Relaxed crystal structures

Ag2CdGeSeS3 (Cm), relaxed in r2SCAN:
{"group": "Cm", "cell": {"a": 8.082, "b": 7.956, "c": 7.134, "beta": 123.98}, "sites": [["Ag", "4b", 0, 0.2287, 0], ["Cd", "2a", 0.4837, 0, 0.4843], ["Ge", "2a", 0.9812, 0, 0.4838], ["Se", "2a", 0.334, 0, 0.7343], ["S", "2a", 0.8663, 0, 0.7055], ["S", "4b", 0.3728, 0.2751, 0.2546]]}

Ag2CdSiSeS3 (Cm), relaxed in r2SCAN:
{"group": "Cm", "cell": {"a": 7.994, "b": 7.872, "c": 7.056, "beta": 123.99}, "sites": [["Ag", "4b", 0, 0.2284, 0], ["Cd", "2a", 0.4825, 0, 0.4863], ["Si", "2a", 0.9782, 0, 0.4825], ["Se", "2a", 0.3221, 0, 0.7284], ["S", "2a", 0.8687, 0, 0.6974], ["S", "4b", 0.3763, 0.2827, 0.2628]]}
